Relaxed structures: Os3Ni on amorphous Al2O3

The learned potential PET-MAD made the oxide and the electrode by melting and quenching. DFT then relaxed the atoms toward forces of 0.1 eV/Å.

A periodic stack of oxide and electrode (Al58Ni23O87Os68), relaxed in r2SCAN:
236
Lattice="10.5 0 0 0 10.5 0 0 0 27.017" pbc="T T T"
O 7.775 8.217 0.015
Al 10.052 3.153 0.437
O 7.122 5.472 0.62
O 2.023 5.792 0.605
Al 0.381 6.172 0.736
O 1.335 3.034 1.113
O 4.47 1.469 1.21
O 4.218 4.381 1.247
O 9.231 1.725 1.265
O 6.848 0.014 1.428
O 6.68 3.026 1.381
O 9.982 4.751 1.392
O 2.62 9.421 1.376
Al 5.061 10.187 1.486
Al 10.093 0.171 1.596
Al 7.439 8.812 1.7
Al 7.55 1.558 1.823
O 5.653 8.411 1.753
O 0.397 7.558 1.908
Al 5.006 2.956 2.014
Al 2.934 5.377 1.993
O 0.985 0.848 2.376
Al 7.158 5.661 2.379
Al 1.965 8.184 2.438
O 9.09 9.432 2.408
O 7.949 7.247 2.6
O 3.256 7.03 2.673
Al 1.397 2.667 2.843
Al 2.588 0.196 2.908
Al 4.951 7.45 3.041
Al 9.724 4.549 3.154
O 5.619 5.819 3.227
Al 9.561 7.749 3.175
O 4.327 10.274 3.202
O 8 4.402 3.296
O 2.187 4.602 3.401
O 7.483 1.583 3.549
O 2.78 1.896 3.59
O 5.423 3.236 3.699
O 10.462 3.103 3.819
O 10.105 6.074 3.826
O 1.718 9.314 3.825
Al 7.182 3.225 4.399
O 5.37 8.287 4.486
Al 5.023 4.695 4.708
O 9.952 8.205 4.924
Al 4.914 10 4.925
O 9.82 0.49 5.008
Al 8.01 0.79 5.061
Al 2.508 5.178 5.138
Al 0.479 9.626 5.139
Al 3.04 2.193 5.319
O 4.005 6.154 5.264
Al 10.164 2.258 5.478
O 3.61 3.818 5.51
Al 10.172 6.51 5.537
O 6.536 10.482 5.532
O 8.379 2.502 5.574
O 6.484 4.399 5.635
O 3.69 0.647 5.757
O 1.389 2.443 5.947
Al 4.943 7.452 5.993
O 1.279 6.017 6.077
O 8.927 5.594 6.277
O 4.297 8.973 6.568
O 1.316 9.79 6.644
O 6.332 6.865 6.824
Al 7.286 5.381 6.874
Al 3.001 10.107 7.132
Ni 6.097 9.884 7.393
Os 1.55 3.24 7.881
Ni 9.504 4.604 7.933
Ni 9.902 2.122 8.031
Ni 10.448 10.151 8.132
Ni 8.047 0.261 8.23
Os 1.238 5.633 8.299
Ni 6.843 7.4 8.626
Os 3.548 2.078 8.895
Os 7.759 2.695 8.934
Os 5.837 1.242 9.016
Os 9.505 6.753 9.383
Os 7.506 5.092 9.534
Os 1.345 1.127 9.558
Os 3.345 9.915 9.684
Os 6.16 9.433 9.768
Ni 0.139 3.849 9.902
Os 2.918 4.621 9.948
Os 3.147 7.449 9.876
Os 8.731 9.104 9.853
Ni 9.423 1.058 9.993
Os 5.271 3.529 10.25
Os 5.223 6.086 10.23
Os 0.821 9.117 10.274
Os 1.105 6.36 10.706
Os 7.362 7.273 11.058
Ni 7.35 0.583 11.217
Os 8.466 3.035 11.254
Os 4.836 0.557 11.448
Os 3.05 2.452 11.386
Os 9.262 5.361 11.573
Os 4.772 8.42 11.595
Os 2.14 0.118 11.841
Os 0.41 2.088 11.77
Ni 9.831 7.804 11.756
Ni 6.777 4.795 11.926
Ni 3.563 6.064 12.095
Os 9.541 10.206 12.066
Os 1.523 4.404 12.21
Os 6.101 2.491 12.5
Os 2.115 8.027 12.494
Ni 5.813 6.667 12.981
Ni 3.976 3.96 13.103
Os 8.375 1.7 13.367
Os 7.904 8.308 13.399
Os 6.278 10.353 13.499
Os 9.983 3.747 13.624
Os 0.229 6.261 13.703
Ni 0.176 0.873 13.923
Os 2.241 2.204 13.859
Os 8.155 5.688 13.954
Os 10.435 8.797 14.041
Os 4.267 8.438 14.09
Ni 2.147 9.904 14.138
Os 6.102 4.369 14.339
Os 4.143 0.8 14.638
Os 4.078 5.854 14.793
Os 1.753 4.539 14.881
Os 6.378 1.93 15.127
Os 2.031 7.563 15.149
Os 8.52 10.245 15.058
Os 6.322 7.213 15.309
Os 9.58 2.249 15.726
Os 3.986 3.203 15.701
Os 8.934 7.5 15.689
Ni 1.325 0.879 15.899
Os 9.885 5.015 15.874
Ni 7.675 3.883 16.167
Os 6.249 9.617 16.224
Os 3.273 9.748 16.358
Os 0.393 9.095 16.638
Os 5.558 5.173 16.87
Os 4.379 7.507 17.015
Os 1.232 3.206 17.111
Os 2.898 5.314 17.069
Os 4.837 1.13 17.157
Os 7.597 1.483 17.292
Os 8.497 9.594 17.52
Ni 6.936 7.582 17.688
Os 10.307 0.987 17.772
Os 8.34 5.559 17.889
Os 1.88 7.583 17.855
Ni 9.329 3.323 17.985
Os 2.431 1.119 18.056
Os 0.453 5.476 18.08
Os 4.102 3.288 18.323
Os 6.607 3.581 18.461
Ni 9.674 7.689 18.455
Ni 6.266 10.048 18.637
Os 3.691 9.447 18.737
Ni 1.081 9.716 18.998
O 3.134 3.392 20.113
Al 8.652 4.106 20.31
O 6.865 4.503 20.41
O 3.753 8.374 20.442
Al 2.021 1.948 20.48
O 9.462 7.777 20.573
O 6.996 9.925 20.556
O 8.545 2.351 20.839
Al 2.563 4.907 20.773
Al 5.34 9.041 20.826
O 1.611 6.459 20.945
O 6.354 7.458 20.861
O 0.628 2.981 20.952
Al 7.896 8.384 20.981
O 0.821 0.477 21.095
O 4.084 5.757 21.067
Al 5.834 5.757 21.102
Al 7.39 1.061 21.319
O 9.665 5.062 21.526
Al 10.444 6.69 21.534
Al 10.013 1.605 21.625
Al 2.99 7.427 21.698
O 2.969 1.363 22.047
O 5.996 1.683 22.047
O 8.796 0.312 22.238
Al 1.88 0.008 22.425
O 4.921 9.587 22.399
Al 0.314 3.982 22.513
O 2.032 4.459 22.501
O 2.009 8.748 22.485
Al 4.486 1.826 22.838
O 7.873 8.304 22.79
O 6.342 5.621 22.889
O 10.283 2.437 23.184
O 4.579 3.606 23.312
O 3.531 6.756 23.275
O 0.129 7.072 23.341
Al 3.371 4.957 23.477
Al 6.786 7.184 23.628
Al 8.562 9.774 23.634
Al 6.232 4.083 23.853
O 7.609 2.979 23.992
Al 1.066 8.549 24.015
Al 5.364 9.798 24.023
O 1.044 10.411 24.015
O 10.06 4.649 24.185
O 4.575 0.889 24.418
O 7.025 10.297 24.356
O 5.485 8.052 24.513
Al 9.624 6.261 24.642
Al 9.442 3.015 24.667
O 9.694 8.909 24.707
Al 7.386 1.428 24.878
O 9.103 1.076 25.015
O 7.815 6.556 24.954
Al 3.863 7.126 25.042
O 3.218 5.351 25.171
O 2.473 8.37 25.381
Al 0.288 0.616 25.51
O 5.902 4.41 25.594
O 0.436 2.506 25.892
Al 4.706 1.401 26.246
O 6.409 1.931 26.196
O 3.641 2.905 26.157
O 2.005 0.652 26.333
O 8.726 3.557 26.321
O 10.157 6.876 26.288
Al 4.274 4.732 26.428
Al 9.393 8.523 26.392
O 4.912 6.594 26.473
Al 6.718 6.782 26.491
Al 2.836 9.635 26.637
Al 2.065 2.388 26.66
O 4.55 10.082 26.674
Al 7.047 3.745 26.806
O 10.263 9.967 26.972

A periodic stack of oxide and electrode (Al58Ni23O87Os68), relaxed in r2SCAN:
236
Lattice="10.5 0 0 0 10.5 0 0 0 27.7451" pbc="T T T"
O 6.119 3.742 0.262
O 8.921 4.738 0.275
Al 2.774 6.022 0.293
Al 0.207 0.647 0.476
O 6.33 6.227 0.453
Al 5.688 2.039 0.558
O 2.731 4.321 0.598
O 3.905 1.591 0.694
Al 3.449 10.344 0.842
O 1.618 10.018 0.868
Al 2.574 2.728 1.036
O 0.94 6.301 1.073
Al 1.045 8.122 1.129
Al 7.344 4.941 1.211
Al 5.555 7.76 1.204
O 9.679 8.44 1.337
Al 10.025 5.438 1.488
O 3.951 6.831 1.578
O 4.841 9.582 1.654
O 10.037 1.317 1.958
O 6.17 1.578 2.184
O 8.592 6.254 2.247
O 7.967 9.934 2.579
O 2.122 2.488 2.74
O 0.072 4.305 2.696
O 6.516 7.848 2.66
Al 8.357 8.142 2.73
Al 6.2 10.332 2.715
O 7.28 4.231 2.818
O 1.794 8.107 2.784
Al 0.354 2.592 2.927
Al 3.112 6.816 3.18
Al 9.085 0.619 3.433
Al 6.499 2.821 3.595
O 2.517 5.222 3.696
Al 7.989 5.649 3.904
O 4.727 3.082 4.031
O 7.723 1.565 4.19
Al 2.894 3.368 4.2
Al 0.91 8.67 4.217
O 10.195 1.827 4.322
Al 0.713 5.187 4.303
O 5.79 9.772 4.314
O 8.385 7.518 4.408
Al 5.922 7.853 4.41
O 9.991 9.761 4.37
O 4.074 7.598 4.495
O 6.333 6.063 4.616
O 9.428 5.083 4.834
O 0.799 6.981 4.884
O 1.277 3.684 5.149
O 2.014 9.536 5.267
O 6.922 3.571 5.429
O 3.157 1.971 5.622
Al 4.797 2.69 5.836
Al 0.254 2.412 5.873
Al 3.272 8.429 5.86
Al 7.741 2.014 5.974
Al 6.263 5.089 6.096
O 6.532 8.346 6.135
Al 5.869 10.095 6.096
O 5.979 1.402 6.204
Al 8.145 7.609 6.206
Al 9.913 10.111 6.23
O 4.639 4.41 6.362
Al 2.555 0.501 6.505
O 4.14 9.843 6.482
O 0.689 0.836 6.562
O 9.239 3.01 6.619
Al 9.226 4.799 6.605
O 8.335 0.348 6.656
Al 0.666 7.152 6.699
O 9.771 8.357 6.703
O 7.817 5.901 6.764
O 2.325 7.561 7.04
O 0.123 5.615 7.295
Ni 4.523 4.687 8.216
Ni 4.861 2.071 8.601
Os 7.41 10.404 8.607
Ni 5.51 7.736 8.707
Ni 2.871 8.416 8.739
Ni 6.698 3.594 8.896
Ni 1.35 5.326 8.927
Os 4.992 10.082 8.856
Os 2.655 0.594 9.218
Os 2.501 3.272 9.568
Ni 6.545 5.744 9.764
Os 7.893 8.395 10.025
Os 3.966 6.286 10.079
Ni 7.361 1.801 10.275
Ni 9.82 6.461 10.294
Os 0.943 9.481 10.259
Os 4.813 3.837 10.414
Os 9.168 0.088 10.503
Os 0.788 1.666 10.451
Os 8.35 4.228 10.592
Os 1.742 7.122 10.702
Os 0.33 4.294 10.893
Os 3.59 9.217 10.885
Os 4.433 1.398 10.952
Os 5.791 7.63 11.128
Os 6.183 10.116 11.141
Ni 2.698 4.7 11.654
Os 9.345 2.365 11.934
Os 7.938 6.273 11.913
Os 9.646 8.366 11.919
Os 5.463 5.367 12.231
Os 6.578 2.992 12.267
Ni 0.306 0.198 12.509
Os 1.32 2.655 12.713
Ni 1.754 8.706 12.726
Os 7.847 0.577 12.776
Os 0.691 6.243 12.767
Os 2.949 0.475 12.897
Ni 7.312 8.638 12.879
Os 3.931 3.024 13.009
Os 3.286 6.73 12.961
Ni 5.378 0.952 13.24
Os 4.694 8.955 13.237
Ni 9.997 4.268 13.634
Os 7.314 4.912 14.119
Os 9.084 6.944 14.146
Os 2.129 4.66 14.19
Os 9.282 9.51 14.314
Os 10.116 1.775 14.444
Os 7.118 2.3 14.701
Os 4.767 5.278 14.663
Os 1.251 10.133 14.789
Os 6.37 7.426 14.857
Os 6.713 10.075 14.931
Os 2.239 1.949 15.048
Ni 1.25 7.551 15.049
Os 4.085 0.046 15.277
Os 3.778 7.612 15.378
Os 4.569 2.864 15.458
Ni 0.016 5.596 15.691
Os 8.935 3.563 15.869
Os 8.618 0.797 16.288
Os 7.995 5.998 16.424
Os 0.973 3.556 16.549
Os 2.84 5.35 16.55
Os 7.945 8.507 16.601
Os 10.395 9.069 16.688
Os 6.005 1.236 16.781
Os 6.464 3.879 16.81
Os 5.423 8.907 16.936
Os 5.358 6.282 17.066
Os 2.419 8.971 17.051
Os 1.105 0.842 17.203
Os 3.198 2.762 17.565
Os 1.008 6.907 17.659
Os 3.768 0.433 17.875
Os 9.675 4.677 18.135
Os 8.235 2.527 18.312
Ni 3.319 6.801 18.443
Ni 4.554 4.535 18.544
Os 9.141 7.121 18.459
Os 8.53 10.348 18.569
Os 0.2 2.454 18.832
Os 1.81 4.67 18.784
Os 7.186 5.302 18.82
Ni 6.78 7.966 18.924
Ni 0.256 9.089 19.02
Os 6.035 10.447 18.986
Ni 4.252 8.816 19.067
Os 5.991 2.474 19.209
Al 10.077 0.532 20.5
Ni 7.504 0.802 20.642
O 3.429 8.327 20.721
O 6.518 7.278 20.778
O 0.383 2.078 20.851
O 1.888 5.04 20.918
O 0.495 9.509 21.048
Al 5.988 4.823 21.058
O 5.58 3.072 21.246
Al 4.879 7.568 21.387
Al 0.548 6.095 21.488
O 4.526 5.762 21.634
O 9.564 7.159 21.633
Al 2.05 8.899 21.577
O 8.989 0.218 21.897
Al 7.803 6.932 21.911
Al 3.202 4.624 22.221
Al 9.516 8.976 22.194
Al 0.464 3.04 22.332
O 1.594 7.344 22.319
O 6.681 0.715 22.514
O 7.134 5.403 22.557
O 2.192 3.118 22.687
O 0.046 4.818 22.725
O 5.19 8.801 22.65
Al 5.631 2.195 22.83
O 7.899 8.432 22.908
O 2.406 9.943 22.994
Al 8.326 1.423 23.305
O 9.9 2.192 23.405
O 4.476 3.609 23.444
Al 6.735 9.653 23.485
O 4.326 1.069 23.602
O 7.145 2.827 23.671
O 10.332 9.297 23.734
Al 4.123 9.714 23.729
O 2.958 5.526 23.842
Al 2.191 7.05 23.934
Al 3.147 2.329 23.961
Al 7.185 4.521 24.108
Al 1.133 10.432 24.174
Al 10.369 5.195 24.428
O 8 0.26 24.671
O 3.234 8.258 24.694
O 1.697 1.46 24.795
O 0.614 6.788 24.76
O 5.608 9.613 24.904
Al 4.074 4.694 24.966
O 8.683 4.988 24.986
Al 10.319 8.332 25.233
O 5.897 4.861 25.32
O 3.155 3.264 25.554
O 0.414 4.115 25.774
O 1.133 9.497 25.753
Al 1.535 2.759 26.033
Al 8.083 0.955 26.286
O 9.101 7.939 26.317
Al 2.662 8.789 26.263
Al 9.22 4.05 26.432
O 8.718 2.479 26.455
O 3.938 5.73 26.578
Al 5.699 9.841 26.616
Al 5.536 5.16 27.044
O 3.935 9.781 26.956
O 6.398 0.933 27.052
O 9.233 0.012 27.349
O 2.211 7.691 27.485
O 1.246 2.043 27.65
O 6.722 8.791 27.676
Al 8.588 8.85 27.659

A periodic stack of oxide and electrode (Al58Ni23O87Os68), relaxed in r2SCAN:
236
Lattice="10.5 0 0 0 10.5 0 0 0 27.7208" pbc="T T T"
O 4.869 1.922 0.019
O 7.043 3.572 0.118
O 10.47 6.913 0.148
O 6.269 9.931 0.198
Al 6.101 8.215 0.315
Al 5.351 3.617 0.397
O 0.666 1.219 0.583
O 7.798 7.671 0.745
Al 0.86 2.992 0.762
Al 2.701 4.909 0.906
Al 6.023 0.876 1.04
O 4.614 8.03 1.22
O 0.746 9.132 1.187
Al 8.159 3.149 1.367
O 2.472 3.239 1.603
O 9.899 3.497 1.649
O 7.71 1.394 1.663
O 1.987 6.19 1.892
Al 0.593 7.403 1.866
Al 1.135 0.173 1.972
O 5.034 3.729 2.187
O 5.064 1.088 2.546
Al 7.984 7.368 2.544
O 9.566 6.521 2.586
O 6.36 6.583 2.613
O 2.643 0.654 2.704
Al 3.663 2.43 2.669
O 7.823 4.298 2.661
Al 8.501 0.315 2.841
Al 4.809 7.465 2.819
Al 6.184 4.834 2.987
O 10.275 0.372 3.066
O 7.958 9.123 3.087
Al 9.622 4.757 3.165
Al 4.087 10.454 3.485
O 0.877 4.705 3.732
Al 2.105 6.106 3.737
O 3.941 6.202 3.651
O 1.224 7.72 3.72
O 4.683 8.851 3.981
O 3.171 3.026 4.344
O 8.33 0.894 4.494
O 6.045 4.955 4.708
O 7.88 7.159 4.758
Al 10.293 0.57 4.869
O 8.965 4.519 4.919
Al 8.02 8.881 4.913
Al 1.547 3.626 4.977
O 4.047 0.678 5.057
O 0.272 2.28 5.139
Al 0.717 8.501 5.253
Al 4.477 5.644 5.418
Al 7.59 5.563 5.415
O 9.646 9.353 5.354
O 1.394 10.186 5.422
O 2.613 5.495 5.455
Al 4.162 2.415 5.766
Al 5.108 8.797 5.819
O 6.698 9.752 5.796
Al 7.252 1.077 5.886
O 5.941 2.247 6.013
Al 9.605 3.321 6.117
O 5.118 7.099 6.25
Al 2.811 0.247 6.307
O 0.917 7.279 6.447
O 0.71 4.282 6.5
O 4.453 4.175 6.583
O 8.467 2.083 6.725
O 3.8 9.401 6.877
O 3.002 1.849 6.995
O 7.219 4.972 7.007
Al 1.722 5.778 6.977
Al 6.075 3.627 7.211
Ni 0.097 7.128 8.211
Os 10.243 4.587 8.378
Ni 3.744 4.419 8.493
Ni 5.571 7.28 8.531
Ni 8.262 2.567 8.614
Os 10.025 9.482 8.662
Ni 3.824 1.951 8.93
Os 4.118 9.565 8.892
Os 7.818 5.193 9.036
Os 8.139 7.827 9.095
Os 6.046 0.605 9.315
Ni 1.888 0.6 9.424
Os 1.454 3.241 9.585
Os 1.651 8.646 9.556
Os 5.925 3.41 9.657
Os 1.911 5.899 9.659
Os 10.14 1.36 9.813
Ni 8.234 10.158 10.104
Os 9.884 6.237 10.344
Os 6.141 8.829 10.297
Os 5.305 5.706 10.476
Os 9.403 3.713 10.612
Os 3.749 7.679 10.592
Os 3.528 3.869 10.832
Os 7.653 1.869 10.969
Os 4.923 1.687 11.238
Os 0.041 9.692 11.255
Os 3.26 10.195 11.394
Os 7.558 5.583 11.509
Os 1.971 1.89 11.635
Os 8.384 7.985 11.63
Os 1.386 7.31 11.829
Os 1.1 4.625 11.911
Os 9.993 1.812 12.327
Os 3.678 5.86 12.547
Os 5.804 7.365 12.511
Ni 5.389 3.929 12.645
Os 8.169 10.31 12.638
Os 5.445 9.936 12.769
Os 8.053 3.627 12.901
Ni 9.755 6.205 12.893
Os 3.345 8.397 13.27
Os 6.475 1.685 13.352
Os 1.516 10.382 13.424
Os 3.762 1.554 13.51
Os 10.088 8.673 13.525
Os 1.355 2.317 14.241
Os 10.107 4.097 14.21
Os 1.459 5.976 14.214
Os 7.804 7.896 14.211
Os 3.245 4.099 14.285
Os 5.365 5.691 14.526
Os 9.608 0.797 14.604
Ni 7.872 5.481 14.572
Os 5.396 8.253 15
Os 5.532 3.081 15.121
Os 7.221 10.395 15.079
Ni 7.995 2.615 15.318
Ni 9.868 6.838 15.283
Os 1.483 8.423 15.258
Os 3.568 10.148 15.267
Os 3.347 6.763 15.824
Ni 9.401 9.201 15.962
Os 1.242 0.426 16.054
Os 3.313 2.127 16.115
Os 1.56 4.155 16.306
Os 9.416 4.808 16.568
Ni 5.444 0.821 16.708
Os 10.06 2.275 16.661
Ni 4.109 4.49 16.652
Os 6.865 4.507 16.742
Ni 8.012 6.832 16.786
Os 5.593 6.594 17.092
Os 6.85 8.97 17.102
Ni 0.919 6.392 17.199
Os 4.395 8.858 17.332
Os 8.051 0.638 17.448
Os 1.611 8.699 17.709
Os 3.148 0.349 17.923
Ni 9.76 8.15 17.991
Os 10.441 0.15 18.132
Ni 1.521 2.211 18.138
Os 6.746 2.623 18.286
Os 3.254 6.851 18.427
Os 4.288 2.515 18.463
Os 0.118 4.287 18.56
Os 2.703 4.478 18.647
Ni 5.651 0.036 18.841
Ni 5.387 4.804 18.784
Ni 8.18 4.873 18.759
Ni 9.305 2.232 19.012
O 3.689 7.276 20.494
Al 7.563 3.262 20.639
O 5.481 9.867 20.718
O 2.054 4.429 20.757
O 9.071 2.413 20.864
Al 2.396 6.141 20.977
O 0.835 7.013 21.11
Al 4.291 8.718 21.333
Al 9.394 6.085 21.435
O 1.093 1.701 21.465
O 7.88 4.885 21.492
O 2.711 9.603 21.473
Al 1.171 8.674 21.643
O 10.423 9.88 21.578
Al 6.444 0.432 21.723
Al 9.854 1.155 21.786
O 6.41 2.285 21.757
O 8.612 7.575 21.823
O 8.125 0.127 21.907
O 3.502 2.131 21.916
Al 1.963 3.151 21.901
Al 2.395 0.697 22.143
Al 4.939 2.987 22.399
O 5.191 4.734 22.442
Al 8.95 9.152 22.35
O 2.713 6.101 22.781
Al 6.936 5.012 22.988
O 10.138 5.578 23.015
O 4.668 8.078 22.975
O 5.657 0.116 23.286
Al 4.443 6.231 23.404
O 1.112 8.283 23.39
O 9.896 1.816 23.452
Al 1.118 6.517 23.518
O 1.953 3.354 23.688
O 1.789 0.476 23.782
O 6.282 6.309 23.971
O 7.991 4.14 24.143
O 9.362 9.479 24.07
O 4.926 2.748 24.207
Al 5.098 9.2 24.438
Al 0.651 9.705 24.484
Al 5.819 1.264 24.624
Al 8.752 2.552 24.55
Al 0.914 2.025 24.663
Al 9.602 5.089 24.728
Al 3.361 3.556 24.815
O 3.94 5.276 24.974
O 7.582 1.236 25.078
O 6.856 8.866 25.063
O 0.7 5.94 25.155
Al 6.987 7.094 25.338
O 10.077 3.422 25.374
Al 8.276 9.993 25.368
O 4.738 0.245 25.526
O 4.061 8.134 25.504
O 0.215 0.684 25.678
O 8.626 6.579 25.751
O 2.688 2.346 25.913
O 1.116 8.838 25.99
Al 4.244 6.32 26.43
Al 2.751 8.618 26.595
Al 3.654 1.046 26.677
O 5.92 6.906 26.744
Al 1.076 6.073 26.826
O 9.168 9.41 26.817
O 2.645 6.858 27.082
Al 0.493 10.178 27.148
Al 9.049 7.662 27.213
O 2.715 10.23 27.318
O 1.334 4.474 27.534
O 4.213 4.889 27.65

A periodic stack of oxide and electrode (Al58Ni23O87Os68), relaxed in r2SCAN:
236
Lattice="10.5 0 0 0 10.5 0 0 0 28.1072" pbc="T T T"
O 4.579 3.203 0.205
Al 3.684 1.683 0.262
Al 1.933 5.932 0.547
O 5.583 7.903 0.464
O 5.04 0.364 0.557
Al 9.797 10.144 0.55
Al 9.045 5.859 0.662
Al 4.392 9.236 0.68
Al 6.232 3.572 0.758
O 8.523 4.096 0.82
O 1.153 10.077 0.829
O 9.819 1.335 0.939
Al 6.738 0.382 1.021
O 7.108 2.084 1.062
O 0.232 5.584 1.102
O 2.122 7.581 1.198
O 7.936 6.972 1.399
Al 1.176 1.322 1.498
O 5.734 5.009 1.713
Al 8.838 2.533 1.799
Al 6.106 6.781 1.894
O 9.584 9.018 1.872
O 3.008 1.684 2.062
O 2.424 4.933 2.087
O 3.953 9.316 2.393
O 0.297 2.91 2.506
O 6.812 9.847 2.5
Al 0.722 4.638 2.591
Al 4.124 5.024 2.625
Al 2.951 7.896 2.747
Al 8.102 8.409 2.708
O 4.309 6.752 2.773
O 0.709 0.472 3.268
Al 0.183 9.284 3.263
O 8.197 2.288 3.375
O 6.795 7.393 3.438
Al 5.257 9.911 3.53
Al 3.687 2.255 3.589
O 5.174 1.201 3.821
O 1.556 8.216 3.835
O 4.442 3.881 3.925
O 10.418 5.093 4.023
Al 0.563 2.018 4.091
O 9.237 8.643 4.165
Al 6.895 1.741 4.378
O 2.169 2.739 4.507
O 5.053 8.889 4.885
Al 6.08 7.532 5.045
O 2.369 5.916 5.251
O 7.51 0.496 5.413
O 6.556 3.056 5.508
Al 1.635 7.448 5.518
O 10.234 1.86 5.587
Al 2.281 4.216 5.64
Al 10.077 5.245 5.7
Al 5.226 4.24 5.764
O 5.738 5.95 5.766
Al 9.102 8.284 5.877
O 10.392 7.007 6.111
Al 8.956 0.819 6.22
O 7.511 7.635 6.166
O 8.478 4.922 6.382
O 3.713 3.792 6.534
O 0.711 4.095 6.536
O 2.126 8.846 6.507
O 9.798 9.785 6.547
Al 7.647 3.417 6.881
Al 7.115 6.065 7.115
Al 0.194 2.569 7.387
Al 0.899 9.857 7.391
O 8.802 2.198 7.512
O 6.28 4.315 7.553
O 1.13 1.084 7.676
Ni 9.781 6.911 8.284
Ni 3.281 3.799 8.39
Os 3.297 8.649 8.389
Ni 3.9 6.335 8.684
Ni 5.397 0.138 8.83
Ni 7.943 8.496 8.901
Ni 1.369 5.915 9.229
Os 1.024 8.351 9.337
Os 5.499 4.373 9.457
Os 7.38 6.239 9.681
Os 5.468 8.212 9.749
Os 1.288 0.709 9.849
Ni 1.054 3.315 9.928
Ni 9.508 4.75 9.972
Os 9.067 2.092 10.082
Os 9.571 9.837 10.193
Os 6.194 2.114 10.348
Os 3.512 2.329 10.355
Os 3.708 10.205 10.405
Os 7.105 10.247 10.501
Os 3.207 4.941 10.556
Os 9.61 7.191 10.6
Os 3.149 7.536 10.811
Os 7.366 4.155 11.245
Os 5.466 6.045 11.489
Os 0.9 5.705 11.639
Os 7.355 7.912 11.589
Os 1.209 9.252 11.661
Os 10.325 0.998 12.002
Os 9.928 3.523 12.064
Ni 4.962 3.62 12.161
Os 4.972 8.828 12.245
Os 2.442 0.902 12.268
Os 5.206 0.953 12.329
Os 2.051 3.437 12.283
Os 7.834 1.698 12.369
Ni 8.886 5.957 12.663
Os 9.178 9.29 12.674
Os 3.25 5.575 13.027
Ni 0.234 7.425 13.256
Os 2.668 7.916 13.541
Os 6.859 5.02 13.644
Ni 5.128 6.892 13.869
Ni 0.155 5.013 13.956
Os 3.663 2.295 14.116
Os 0.748 2.223 14.227
Os 7.423 7.819 14.16
Os 1.006 10.02 14.177
Os 3.724 10.181 14.153
Os 6.638 10.434 14.201
Os 6.252 2.523 14.27
Os 9.195 0.563 14.512
Os 8.793 3.295 14.458
Ni 4.801 4.536 14.887
Os 2.333 4.289 14.974
Ni 9.611 8.466 15.071
Os 8.667 5.769 15.429
Os 5.382 8.69 15.597
Os 1.043 6.651 15.716
Os 3.639 6.63 15.869
Os 5.047 0.808 16.039
Os 2.264 0.944 16.033
Ni 6.282 6.388 15.957
Os 2.346 8.901 16.043
Os 0.052 4.056 16.224
Os 7.585 1.406 16.312
Os 6.929 3.949 16.443
Os 10.194 1.556 16.666
Os 3.888 2.987 16.691
Os 7.925 8.175 16.919
Os 10.395 8.35 17.305
Os 2.309 4.978 17.458
Os 4.982 5.123 17.675
Os 6.385 9.949 17.775
Os 10.301 5.87 17.939
Os 5.126 7.621 17.884
Ni 8.943 10.27 17.887
Os 1.701 2.559 17.991
Os 7.637 5.941 17.991
Os 2.321 7.425 18.031
Os 3.776 9.815 18.025
Os 1.096 10.381 18.039
Os 8.889 3.479 18.058
Os 5.038 1.614 18.511
Ni 7.526 1.496 18.817
Ni 6.457 3.631 18.987
Ni 10.12 1.653 19.194
Ni 3.704 3.7 19.253
Os 2.893 1.129 19.579
O 8.934 6.188 19.676
Ni 5.732 5.898 19.782
Ni 2.083 9.063 19.8
Al 9.576 4.523 20.371
Al 9.837 7.265 20.754
O 0.625 8.456 20.885
O 0.035 2.921 21.033
O 2.792 4.312 21.192
O 0.187 5.729 21.311
O 2.348 1.347 21.62
Al 4.462 5.04 21.591
O 6.436 6.281 21.576
O 8.549 0.798 21.683
Al 1.709 2.997 21.672
O 8.338 4.01 21.749
O 8.585 8.118 21.726
Al 9.104 2.384 21.987
Al 1.731 5.652 22.243
O 3.464 6.324 22.375
Al 8.766 9.775 22.444
Al 1.088 8.78 22.516
Al 7.123 4.992 22.574
O 2.737 9.378 22.65
Al 7.029 7.613 22.675
O 5.545 4.149 22.845
Al 3.225 0.646 23.007
O 1.379 4.015 23.209
O 1.331 7.183 23.279
Al 3.581 7.845 23.321
O 5.341 8.085 23.264
O 10.374 9.774 23.299
O 7.394 9.338 23.493
O 3.538 2.367 23.613
O 9.518 2.415 23.707
O 7.668 6.236 23.825
O 4.408 0.024 24.161
Al 5.198 2.903 24.151
Al 5.822 9.491 24.242
O 6.683 2.071 24.502
Al 2.68 3.803 24.603
Al 10.418 3.621 24.693
O 10.115 5.357 24.835
Al 8.333 1.785 24.925
O 2.385 5.559 25.02
Al 0.884 6.634 25.003
O 10.022 7.869 25.061
O 3.26 8.13 25.065
Al 10.444 9.668 25.134
Al 8.745 6.585 25.31
O 8.853 0.123 25.415
O 4.316 3.799 25.425
O 1.379 2.901 25.47
O 1.492 10.467 25.51
Al 3.697 9.848 25.852
O 9.035 3.031 26.008
O 5.519 9.265 26
Al 3.214 6.661 26.193
O 7.628 7.837 26.194
O 5.021 6.348 26.296
Al 1.888 1.479 26.386
O 3.593 1.037 26.576
Al 8.388 9.358 26.613
O 1.476 7.126 26.844
Al 5.962 7.718 26.789
Al 4.72 4.564 26.968
O 8.823 5.75 26.993
Al 8.249 4.095 27.103
O 10.148 9.246 27.126
O 6.519 4.209 27.205
O 3.248 9.054 27.465
O 3.224 5.42 27.598
Al 1.532 8.664 27.909
O 1.844 1.988 28.057
O 7.93 10.108 28.099
